Relaxed surfaces of Sc6N5 (C2/m)

Miller indices refer to the conventional cell with roughly a = 5.6 Å, b = 9.6 Å, c = 5.6 Å, beta = 109.7°. A slab's termination, or an adsorbate's site, needn't be the most stable one. Unless it was free, the lattice is the bulk crystal's, which may come from another functional.

A (021) slab (15 N and 18 Sc atoms), relaxed in r2SCAN:
33
Lattice="5.5368 0 0 0.9073 7.0758 0 0 0 24.8092" pbc="T T F"
Sc 2.486 2.411 7.558
N 1.684 0.57 7.893
Sc 1.793 5.676 8.111
N 0.934 3.443 8.355
Sc 5.481 1.438 8.622
N 5.609 6.454 8.961
Sc 4.716 4.41 9.188
N 3.651 2.383 9.36
Sc 2.887 0.283 9.688
N 2.773 5.406 10.014
Sc 1.889 3.436 10.34
Sc 0.872 6.289 11.003
N 5.529 4.301 11.22
Sc 4.537 2.324 11.565
N 3.692 0.245 11.809
Sc 3.647 5.309 12.038
N 2.768 3.236 12.405
Sc 1.89 1.163 12.771
N 1.845 6.227 13
Sc 1 4.148 13.245
N 5.544 2.171 13.589
Sc 4.664 0.183 13.807
Sc 3.648 3.036 14.469
N 2.764 1.066 14.795
Sc 2.649 6.189 15.121
N 1.886 4.089 15.449
Sc 0.821 2.062 15.621
N 5.464 0.018 15.849
Sc 5.592 5.034 16.187
N 4.603 3.03 16.454
Sc 3.744 0.797 16.698
N 3.853 5.902 16.916
Sc 3.051 4.061 17.251

A (13-1) slab (20 N and 24 Sc atoms), relaxed in r2SCAN:
44
Lattice="6.3781 0 0 1.5917 8.3045 0 0 0 25.2388" pbc="T T F"
Sc 4.713 4.629 7.614
Sc 1.634 4.662 7.647
Sc 3.186 7.392 7.65
N 3.186 3.772 8.719
N 6.354 3.844 8.65
N 1.587 0.696 8.837
N 1.675 6.405 8.759
N 4.674 6.406 8.75
Sc 1.587 2.566 9.802
Sc 6.327 5.645 9.946
Sc 4.79 2.896 10.088
Sc 3.206 5.524 10.093
Sc 1.666 8.201 10.097
Sc 4.69 8.235 10.127
N 3.186 1.858 11.253
N 6.373 1.854 11.256
N 4.794 4.587 11.333
N 6.371 7.369 11.293
N 3.184 7.371 11.362
Sc 4.817 0.951 12.54
Sc 1.549 1.009 12.568
Sc 4.799 6.37 12.572
Sc 3.234 3.597 12.67
Sc 6.344 3.656 12.699
Sc 1.576 6.54 12.667
N 6.367 0.019 13.906
N 3.191 5.54 13.876
N 6.382 5.541 13.945
N 1.597 2.749 13.986
N 4.787 2.753 13.982
Sc 1.685 4.676 15.112
Sc 4.708 4.71 15.142
Sc 3.168 7.386 15.146
Sc 6.37 1.711 15.151
Sc 6.425 7.265 15.293
Sc 3.196 2.04 15.437
N 3.196 3.91 16.402
N 1.597 0.835 16.519
N 1.7 6.505 16.489
N 4.699 6.506 16.48
N 4.807 0.762 16.589
Sc 3.188 5.518 17.589
Sc 4.74 8.249 17.592
Sc 1.662 8.282 17.625

A (010) slab (30 N and 36 Sc atoms), relaxed in r2SCAN:
66
Lattice="6.3781 0 0 -0.0037 9.0497 0 0 0 29.2554" pbc="T T F"
Sc 3.191 2.431 7.633
Sc 3.18 6.621 7.634
N 3.186 4.526 7.653
N 1.695 2.255 9.07
N 4.673 2.256 9.062
N 1.7 6.795 9.064
N 4.678 6.795 9.071
Sc 1.661 0.035 9.157
Sc 1.682 4.499 9.176
Sc 4.69 4.552 9.174
Sc 4.713 9.015 9.156
Sc 6.327 2.272 10.438
Sc 0.046 6.778 10.44
N 6.377 0 10.517
N 3.19 0 10.641
N 6.375 4.525 10.564
Sc 3.227 2.256 10.661
N 3.186 4.525 10.692
Sc 3.146 6.795 10.663
N 4.799 2.258 12.234
N 1.575 6.791 12.237
Sc 4.798 0.106 12.252
Sc 4.792 4.42 12.257
Sc 1.58 4.631 12.261
Sc 1.579 8.942 12.256
N 0.005 0 13.81
N 3.182 4.525 13.83
N 6.374 4.527 13.818
N 3.187 9.048 13.817
Sc 3.234 2.239 13.908
Sc 6.344 2.284 13.883
Sc 0.029 6.766 13.886
Sc 3.14 6.811 13.911
Sc 4.735 4.549 15.347
Sc 4.826 9.026 15.344
Sc 1.562 0.021 15.369
N 1.596 2.26 15.437
N 4.788 2.262 15.426
Sc 1.625 4.504 15.373
N 1.587 6.788 15.445
N 4.779 6.789 15.438
Sc 0.012 2.156 16.994
Sc 3.178 2.367 16.999
N 3.17 4.529 17.022
Sc 3.172 6.681 17.004
Sc 0.009 6.895 16.999
N 0.013 9.046 17.018
N 4.784 2.262 18.564
Sc 4.742 4.532 18.594
N 4.78 6.787 18.615
Sc 4.821 9.043 18.592
N 1.595 2.262 18.691
N 1.592 6.787 18.739
Sc 1.545 0.009 18.815
Sc 1.643 4.515 18.817
Sc 3.28 2.235 20.081
Sc 6.287 2.288 20.08
Sc 3.253 6.822 20.1
Sc 6.309 6.753 20.098
N 3.297 4.531 20.193
N 6.275 4.532 20.185
N 3.288 9.042 20.185
N 6.267 9.042 20.191
Sc 4.789 0.167 21.621
N 4.784 2.261 21.602
Sc 4.778 4.356 21.622

A (110) slab (15 N and 18 Sc atoms), relaxed in r2SCAN:
33
Lattice="5.5282 0 0 -0.932 5.4556 0 0 0 27.8602" pbc="T T F"
Sc 0.262 4.634 7.553
N 2.797 0.349 7.977
Sc 4.551 1.642 8.315
N 0.855 3.023 8.633
Sc 2.717 4.213 9.055
N 0.036 0.018 9.245
Sc 1.853 1.27 9.603
N 3.689 2.462 10.074
Sc -0.037 3.823 10.473
N 1.848 4.969 10.903
Sc 4.514 0.75 11.275
Sc 2.837 3.288 12.038
N 4.601 4.518 12.392
Sc 1.89 0.226 12.837
N 3.692 1.548 13.156
Sc -0.039 2.793 13.617
N 1.841 4.041 13.93
Sc 3.721 5.288 14.243
N 0.921 1.077 14.704
Sc 2.724 2.399 15.023
N 4.609 3.563 15.468
Sc 0.844 4.793 15.822
Sc 0.099 1.876 16.585
N 1.834 3.112 16.958
Sc 3.719 4.258 17.387
N 0.925 0.164 17.786
Sc 2.76 1.356 18.257
N 4.578 2.607 18.615
Sc 0.964 3.868 18.805
N 2.826 5.059 19.227
Sc 0.063 0.983 19.545
N 1.817 2.276 19.883
Sc 3.42 3.447 20.307

A (15-2) slab (35 N and 42 Sc atoms), relaxed in r2SCAN:
77
Lattice="8.4557 0 0 1.8307 10.4254 0 0 0 27.0506" pbc="T T F"
Sc 6.676 6.52 7.649
Sc 3.662 7.575 7.881
Sc 6.073 9.537 8.359
N 7.736 5.023 8.511
N 4.92 6.009 8.625
N 2.091 7.007 8.96
N 7.2 7.984 9.098
Sc 3.499 2.167 9.171
Sc 8.935 3.428 9.318
N 4.333 8.889 9.369
Sc 6.055 4.284 9.491
N 4.66 0.544 9.827
Sc 3.136 5.352 9.782
Sc 8.694 6.468 9.824
N 1.815 1.712 10.192
Sc 5.47 7.327 10.349
N 7.313 2.735 10.435
N 4.247 3.568 10.569
Sc 2.551 8.245 10.614
N 1.224 4.698 10.878
Sc 7.727 9.324 10.869
Sc 4.73 10.32 10.974
Sc 8.532 1.12 11.352
Sc 5.56 1.977 11.447
N 3.672 6.658 11.482
N 9.083 7.732 11.648
Sc 2.384 3.077 11.809
N 6.07 8.702 11.995
Sc 7.879 4.002 12.161
N 3.033 9.744 12.188
N 6.637 0.316 12.411
Sc 4.78 4.97 12.421
Sc 1.779 6.003 12.561
N 0.606 2.358 12.995
Sc 7.343 7.086 12.964
Sc 4.334 8.072 13.128
N 6.034 3.33 13.249
Sc 9.661 9.139 13.301
N 3.031 4.36 13.525
Sc 6.689 10.007 13.75
N 8.484 5.391 13.802
Sc 1.729 0.649 13.923
Sc 7.176 1.634 14.086
N 5.457 6.363 14.055
Sc 4.284 2.718 14.489
Sc 1.283 3.751 14.63
N 7.882 8.405 14.639
Sc 6.639 4.719 14.889
N 4.861 9.402 14.862
N 8.448 0.019 15.055
Sc 3.679 5.644 15.242
N 5.436 0.989 15.403
N 2.391 2.063 15.568
Sc 8.959 6.743 15.604
Sc 5.987 7.601 15.699
Sc 3.163 8.826 16.076
N 4.838 4.022 16.173
Sc 8.622 9.822 16.182
Sc 3.512 0.476 16.437
N 1.816 5.153 16.482
N 7.205 5.986 16.616
Sc 0.593 1.394 16.701
N 4.248 7.008 16.858
Sc 5.824 2.253 17.227
N 9.858 8.177 17.224
Sc 2.927 3.368 17.269
Sc 8.464 4.437 17.559
Sc 5.583 5.292 17.732
N 3.561 10.257 17.682
Sc 2.563 6.554 17.88
N 7.319 0.737 17.953
N 3.972 1.714 18.091
N 1.142 2.712 18.426
N 6.782 3.698 18.54
Sc 1.82 9.609 18.692
Sc 2.401 1.146 19.17
Sc 7.842 2.201 19.402
